Relaxed structures from a DFT study of the surface groups on fluorinated α-Al2O3(1-102), with 8.2 terminal F and 8.2 bridging F per nm²

They can include metastable forms, forms that only their symmetry keeps from distorting, and reference structures, such as a clean host or a free molecule. Many lattices were held, and may come from another functional. Learned potentials proposed many of the starting structures, and made any amorphous part.

A slab (60 Al, 40 F and 70 O atoms), relaxed in r2SCAN+rVV10 with the first 60 atoms held:
170
Lattice="10.7983 0 0 0.6738 11.2722 0 0 0 22" pbc="T T F"
F 8.85 0.266 4.75
F 0.411 1.904 4.751
F 4.666 2.52 4.751
F 7.024 4.159 4.751
F 0.482 4.775 4.751
F 2.84 6.413 4.751
F 7.095 7.029 4.75
F 9.453 8.667 4.751
F 2.911 9.284 4.751
F 5.269 10.922 4.751
F 1.98 0.335 6.202
F 6.678 0.714 6.202
F 8.594 2.59 6.202
F 2.493 2.968 6.202
F 4.409 4.844 6.202
F 9.107 5.222 6.202
F 11.023 7.099 6.202
F 4.922 7.477 6.202
F 6.838 9.353 6.202
F 0.738 9.731 6.202
Al 8.525 0.551 6.315
Al 0.829 1.789 6.316
Al 4.34 2.805 6.316
Al 7.442 4.043 6.316
Al 10.954 5.06 6.316
Al 3.258 6.297 6.316
Al 6.769 7.314 6.315
Al 9.871 8.552 6.315
Al 2.585 9.569 6.315
Al 5.686 10.806 6.316
O 10.213 0.896 7.145
O 4.372 1.134 7.145
O 6.029 3.15 7.145
O 10.986 3.389 7.145
O 1.844 5.405 7.145
O 6.802 5.643 7.145
O 8.458 7.659 7.145
O 2.617 7.898 7.145
O 4.273 9.914 7.145
O 9.231 10.152 7.145
Al 2.865 0.33 7.926
Al 6.187 1.45 7.926
Al 9.479 2.585 7.926
Al 2.002 3.704 7.926
Al 5.295 4.839 7.926
Al 8.616 5.959 7.926
Al 1.11 7.094 7.926
Al 4.431 8.213 7.926
Al 7.724 9.348 7.926
Al 11.045 10.468 7.926
O 8.004 1.367 8.239
O 1.796 1.802 8.238
O 3.819 3.621 8.239
O 8.411 4.057 8.239
O 10.433 5.876 8.239
O 4.226 6.311 8.239
O 6.248 8.13 8.239
O 10.84 8.565 8.239
O 2.063 10.385 8.239
O 6.655 10.82 8.239
O 5.493 1.726 9.6
O 10.092 2.157 9.6
O 1.308 3.98 9.6
O 5.907 4.411 9.6
O 7.922 6.235 9.6
O 1.723 6.666 9.6
O 3.737 8.489 9.6
O 8.337 8.92 9.6
O 10.351 10.744 9.6
O 4.152 11.175 9.6
Al 8.591 0.929 9.941
Al 1.109 2.051 9.941
Al 4.406 3.184 9.941
Al 7.722 4.306 9.941
Al 11.02 5.438 9.941
Al 3.538 6.56 9.941
Al 6.835 7.693 9.941
Al 10.152 8.815 9.941
Al 2.651 9.947 9.941
Al 5.968 11.069 9.941
O 7.099 0.093 10.66
O 1.231 0.345 10.66
O 2.914 2.347 10.66
O 7.845 2.6 10.66
O 9.527 4.602 10.66
O 3.66 4.854 10.66
O 5.343 6.856 10.66
O 10.274 7.109 10.66
O 1.158 9.111 10.66
O 6.09 9.363 10.66
Al 3.037 0.641 11.379
Al 6.352 1.763 11.379
Al 9.65 2.895 11.379
Al 2.168 4.018 11.379
Al 5.465 5.15 11.379
Al 8.781 6.272 11.379
Al 1.281 7.404 11.379
Al 4.597 8.527 11.379
Al 7.895 9.659 11.379
Al 11.21 10.781 11.379
O 4.852 0.536 11.721
O 9.45 0.967 11.72
O 0.667 2.79 11.721
O 5.266 3.222 11.72
O 7.281 5.045 11.721
O 1.081 5.476 11.72
O 3.096 7.299 11.721
O 7.695 7.73 11.72
O 9.71 9.553 11.721
O 3.51 9.985 11.721
O 2.35 0.892 13.082
O 6.94 1.328 13.081
O 8.964 3.147 13.082
O 2.756 3.583 13.081
O 4.78 5.401 13.082
O 9.369 5.838 13.081
O 0.595 7.656 13.081
O 5.184 8.092 13.081
O 7.209 9.91 13.081
O 1 10.347 13.081
Al 5.465 0.108 13.396
Al 8.757 1.243 13.396
Al 1.28 2.363 13.396
Al 4.572 3.498 13.396
Al 7.893 4.617 13.396
Al 0.388 5.752 13.396
Al 3.709 6.872 13.396
Al 7.001 8.007 13.395
Al 10.323 9.127 13.396
Al 2.816 10.261 13.396
O 10.569 1.559 14.173
O 4.73 1.796 14.173
O 6.385 3.813 14.174
O 0.546 4.051 14.173
O 2.201 6.067 14.173
O 7.16 6.305 14.173
O 8.815 8.322 14.173
O 2.975 8.56 14.174
O 4.63 10.576 14.174
O 9.589 10.814 14.174
Al 3.316 0.905 14.998
Al 6.418 2.141 15
Al 9.929 3.159 14.998
Al 2.234 4.396 15
Al 5.745 5.414 14.999
Al 8.849 6.651 14.999
Al 1.561 7.667 14.999
Al 4.663 8.905 15
Al 8.174 9.921 14.999
Al 11.276 11.161 15.001
F 6.348 0.102 15.112
F 8.264 1.979 15.112
F 2.163 2.357 15.112
F 4.08 4.233 15.112
F 8.777 4.612 15.112
F 10.695 6.488 15.112
F 4.593 6.866 15.112
F 6.51 8.742 15.112
F 11.207 9.12 15.112
F 2.324 10.997 15.112
F 10.28 0.169 16.569
F 3.727 0.79 16.567
F 6.095 2.421 16.569
F 10.34 3.044 16.567
F 1.912 4.677 16.568
F 6.156 5.299 16.567
F 8.526 6.931 16.567
F 1.972 7.553 16.567
F 4.341 9.185 16.568
F 8.585 9.807 16.567

A slab (60 Al, 40 F and 70 O atoms), relaxed in rev-vdW-DF2 with the first 60 atoms held:
170
Lattice="10.7983 0 0 0.6738 11.2722 0 0 0 22" pbc="T T F"
F 8.85 0.266 4.75
F 0.411 1.904 4.751
F 4.666 2.52 4.751
F 7.024 4.159 4.751
F 0.482 4.775 4.751
F 2.84 6.413 4.751
F 7.095 7.029 4.75
F 9.453 8.667 4.751
F 2.911 9.284 4.751
F 5.269 10.922 4.751
F 1.98 0.335 6.202
F 6.678 0.714 6.202
F 8.594 2.59 6.202
F 2.493 2.968 6.202
F 4.409 4.844 6.202
F 9.107 5.222 6.202
F 11.023 7.099 6.202
F 4.922 7.477 6.202
F 6.838 9.353 6.202
F 0.738 9.731 6.202
Al 8.525 0.551 6.315
Al 0.829 1.789 6.316
Al 4.34 2.805 6.316
Al 7.442 4.043 6.316
Al 10.954 5.06 6.316
Al 3.258 6.297 6.316
Al 6.769 7.314 6.315
Al 9.871 8.552 6.315
Al 2.585 9.569 6.315
Al 5.686 10.806 6.316
O 10.213 0.896 7.145
O 4.372 1.134 7.145
O 6.029 3.15 7.145
O 10.986 3.389 7.145
O 1.844 5.405 7.145
O 6.802 5.643 7.145
O 8.458 7.659 7.145
O 2.617 7.898 7.145
O 4.273 9.914 7.145
O 9.231 10.152 7.145
Al 2.865 0.33 7.926
Al 6.187 1.45 7.926
Al 9.479 2.585 7.926
Al 2.002 3.704 7.926
Al 5.295 4.839 7.926
Al 8.616 5.959 7.926
Al 1.11 7.094 7.926
Al 4.431 8.213 7.926
Al 7.724 9.348 7.926
Al 11.045 10.468 7.926
O 8.004 1.367 8.239
O 1.796 1.802 8.238
O 3.819 3.621 8.239
O 8.411 4.057 8.239
O 10.433 5.876 8.239
O 4.226 6.311 8.239
O 6.248 8.13 8.239
O 10.84 8.565 8.239
O 2.063 10.385 8.239
O 6.655 10.82 8.239
O 5.491 1.72 9.621
O 10.088 2.153 9.621
O 1.306 3.975 9.621
O 5.903 4.407 9.621
O 7.92 6.229 9.621
O 1.718 6.662 9.621
O 3.736 8.484 9.621
O 8.332 8.916 9.621
O 10.349 10.738 9.621
O 4.147 11.171 9.621
Al 8.589 0.927 9.959
Al 1.108 2.049 9.959
Al 4.404 3.182 9.959
Al 7.721 4.303 9.959
Al 11.018 5.436 9.959
Al 3.537 6.558 9.959
Al 6.834 7.691 9.959
Al 10.151 8.812 9.959
Al 2.649 9.945 9.959
Al 5.966 11.067 9.959
O 7.096 0.09 10.693
O 1.229 0.343 10.694
O 2.912 2.344 10.693
O 7.843 2.597 10.694
O 9.526 4.599 10.693
O 3.658 4.851 10.694
O 5.341 6.853 10.693
O 10.272 7.106 10.694
O 1.156 9.108 10.693
O 6.087 9.36 10.694
Al 3.031 0.64 11.434
Al 6.354 1.759 11.434
Al 9.645 2.895 11.434
Al 2.169 4.013 11.434
Al 5.46 5.149 11.434
Al 8.783 6.268 11.434
Al 1.276 7.404 11.434
Al 4.598 8.522 11.434
Al 7.89 9.658 11.434
Al 11.212 10.777 11.434
O 4.849 0.536 11.776
O 9.451 0.965 11.776
O 0.664 2.79 11.776
O 5.266 3.22 11.776
O 7.278 5.045 11.776
O 1.082 5.474 11.776
O 3.093 7.299 11.776
O 7.696 7.728 11.776
O 9.707 9.553 11.776
O 3.511 9.983 11.776
O 2.341 0.885 13.148
O 6.937 1.317 13.147
O 8.955 3.139 13.148
O 2.752 3.572 13.148
O 4.77 5.394 13.148
O 9.366 5.827 13.148
O 0.586 7.648 13.147
O 5.182 8.081 13.148
O 7.2 9.903 13.148
O 0.997 10.335 13.148
Al 5.461 0.105 13.464
Al 8.754 1.24 13.464
Al 1.277 2.359 13.464
Al 4.57 3.494 13.464
Al 7.89 4.614 13.464
Al 0.385 5.748 13.464
Al 3.706 6.868 13.464
Al 6.999 8.003 13.464
Al 10.319 9.123 13.464
Al 2.814 10.257 13.464
O 10.567 1.555 14.278
O 4.727 1.792 14.278
O 6.382 3.81 14.278
O 0.543 4.047 14.278
O 2.197 6.064 14.278
O 7.156 6.302 14.279
O 8.811 8.318 14.278
O 2.972 8.556 14.279
O 4.627 10.573 14.278
O 9.586 10.81 14.279
Al 3.323 0.895 15.141
Al 6.405 2.144 15.14
Al 9.937 3.149 15.141
Al 2.22 4.398 15.14
Al 5.752 5.403 15.141
Al 8.834 6.652 15.14
Al 1.568 7.658 15.141
Al 4.649 8.907 15.14
Al 8.182 9.912 15.141
Al 11.263 11.162 15.14
F 6.349 0.103 15.225
F 8.264 1.981 15.225
F 2.164 2.358 15.225
F 4.079 4.235 15.225
F 8.778 4.612 15.225
F 10.693 6.49 15.225
F 4.593 6.867 15.225
F 6.509 8.744 15.225
F 11.207 9.121 15.225
F 2.324 10.998 15.225
F 10.281 0.174 16.724
F 3.733 0.791 16.724
F 6.097 2.432 16.723
F 10.347 3.049 16.724
F 1.915 4.685 16.725
F 6.164 5.305 16.724
F 8.527 6.941 16.724
F 1.982 7.561 16.723
F 4.346 9.19 16.726
F 8.589 9.814 16.725

A slab (60 Al, 40 F and 70 O atoms), relaxed in PBEsol with the first 60 atoms held:
170
Lattice="10.7983 0 0 0.6738 11.2722 0 0 0 22" pbc="T T F"
F 8.85 0.266 4.75
F 0.411 1.904 4.751
F 4.666 2.52 4.751
F 7.024 4.159 4.751
F 0.482 4.775 4.751
F 2.84 6.413 4.751
F 7.095 7.029 4.75
F 9.453 8.667 4.751
F 2.911 9.284 4.751
F 5.269 10.922 4.751
F 1.98 0.335 6.202
F 6.678 0.714 6.202
F 8.594 2.59 6.202
F 2.493 2.968 6.202
F 4.409 4.844 6.202
F 9.107 5.222 6.202
F 11.023 7.099 6.202
F 4.922 7.477 6.202
F 6.838 9.353 6.202
F 0.738 9.731 6.202
Al 8.525 0.551 6.315
Al 0.829 1.789 6.316
Al 4.34 2.805 6.316
Al 7.442 4.043 6.316
Al 10.954 5.06 6.316
Al 3.258 6.297 6.316
Al 6.769 7.314 6.315
Al 9.871 8.552 6.315
Al 2.585 9.569 6.315
Al 5.686 10.806 6.316
O 10.213 0.896 7.145
O 4.372 1.134 7.145
O 6.029 3.15 7.145
O 10.986 3.389 7.145
O 1.844 5.405 7.145
O 6.802 5.643 7.145
O 8.458 7.659 7.145
O 2.617 7.898 7.145
O 4.273 9.914 7.145
O 9.231 10.152 7.145
Al 2.865 0.33 7.926
Al 6.187 1.45 7.926
Al 9.479 2.585 7.926
Al 2.002 3.704 7.926
Al 5.295 4.839 7.926
Al 8.616 5.959 7.926
Al 1.11 7.094 7.926
Al 4.431 8.213 7.926
Al 7.724 9.348 7.926
Al 11.045 10.468 7.926
O 8.004 1.367 8.239
O 1.796 1.802 8.238
O 3.819 3.621 8.239
O 8.411 4.057 8.239
O 10.433 5.876 8.239
O 4.226 6.311 8.239
O 6.248 8.13 8.239
O 10.84 8.565 8.239
O 2.063 10.385 8.239
O 6.655 10.82 8.239
O 5.492 1.721 9.613
O 10.088 2.153 9.613
O 1.307 3.975 9.613
O 5.903 4.408 9.613
O 7.921 6.23 9.613
O 1.718 6.662 9.613
O 3.736 8.484 9.613
O 8.332 8.917 9.613
O 10.35 10.738 9.613
O 4.148 11.171 9.613
Al 8.589 0.927 9.952
Al 1.108 2.049 9.952
Al 4.405 3.182 9.952
Al 7.721 4.304 9.952
Al 11.018 5.436 9.952
Al 3.537 6.558 9.952
Al 6.834 7.691 9.952
Al 10.15 8.813 9.952
Al 2.649 9.945 9.952
Al 5.966 11.067 9.952
O 7.095 0.09 10.681
O 1.23 0.342 10.681
O 2.911 2.345 10.681
O 7.844 2.596 10.681
O 9.525 4.599 10.681
O 3.659 4.851 10.681
O 5.34 6.854 10.681
O 10.273 7.105 10.681
O 1.155 9.108 10.68
O 6.088 9.36 10.681
Al 3.032 0.638 11.41
Al 6.351 1.758 11.41
Al 9.646 2.892 11.41
Al 2.167 4.013 11.41
Al 5.461 5.147 11.41
Al 8.781 6.267 11.41
Al 1.277 7.401 11.41
Al 4.596 8.522 11.41
Al 7.89 9.656 11.41
Al 11.21 10.776 11.41
O 4.85 0.533 11.749
O 9.448 0.965 11.749
O 0.666 2.787 11.749
O 5.263 3.219 11.749
O 7.28 5.042 11.749
O 1.079 5.474 11.749
O 3.095 7.296 11.749
O 7.692 7.728 11.749
O 9.709 9.551 11.749
O 3.508 9.983 11.749
O 2.346 0.884 13.124
O 6.935 1.321 13.123
O 8.96 3.139 13.124
O 2.75 3.575 13.123
O 4.775 5.393 13.124
O 9.364 5.83 13.123
O 0.59 7.648 13.123
O 5.179 8.084 13.123
O 7.204 9.902 13.123
O 0.995 10.339 13.123
Al 5.459 0.103 13.435
Al 8.754 1.236 13.435
Al 1.274 2.357 13.435
Al 4.569 3.491 13.435
Al 7.888 4.612 13.434
Al 0.385 5.745 13.435
Al 3.704 6.866 13.435
Al 6.998 8 13.435
Al 10.317 9.121 13.435
Al 2.814 10.254 13.435
O 10.564 1.55 14.226
O 4.725 1.788 14.226
O 6.38 3.805 14.225
O 0.54 4.042 14.226
O 2.195 6.059 14.226
O 7.154 6.296 14.225
O 8.809 8.314 14.226
O 2.969 8.551 14.226
O 4.624 10.568 14.226
O 9.583 10.806 14.226
Al 3.313 0.894 15.068
Al 6.409 2.135 15.068
Al 9.927 3.148 15.068
Al 2.225 4.389 15.068
Al 5.742 5.402 15.068
Al 8.838 6.643 15.068
Al 1.557 7.657 15.068
Al 4.654 8.897 15.069
Al 8.171 9.911 15.068
Al 11.268 11.152 15.069
F 6.339 0.099 15.175
F 8.266 1.969 15.175
F 2.154 2.353 15.175
F 4.081 4.224 15.175
F 8.768 4.607 15.175
F 10.694 6.479 15.175
F 4.583 6.862 15.175
F 6.51 8.733 15.175
F 11.197 9.116 15.175
F 2.326 10.987 15.175
F 10.283 0.166 16.647
F 3.717 0.788 16.647
F 6.102 2.412 16.649
F 10.335 3.047 16.647
F 1.913 4.672 16.647
F 6.146 5.301 16.648
F 8.534 6.926 16.648
F 1.966 7.551 16.646
F 4.343 9.18 16.647
F 8.578 9.81 16.647
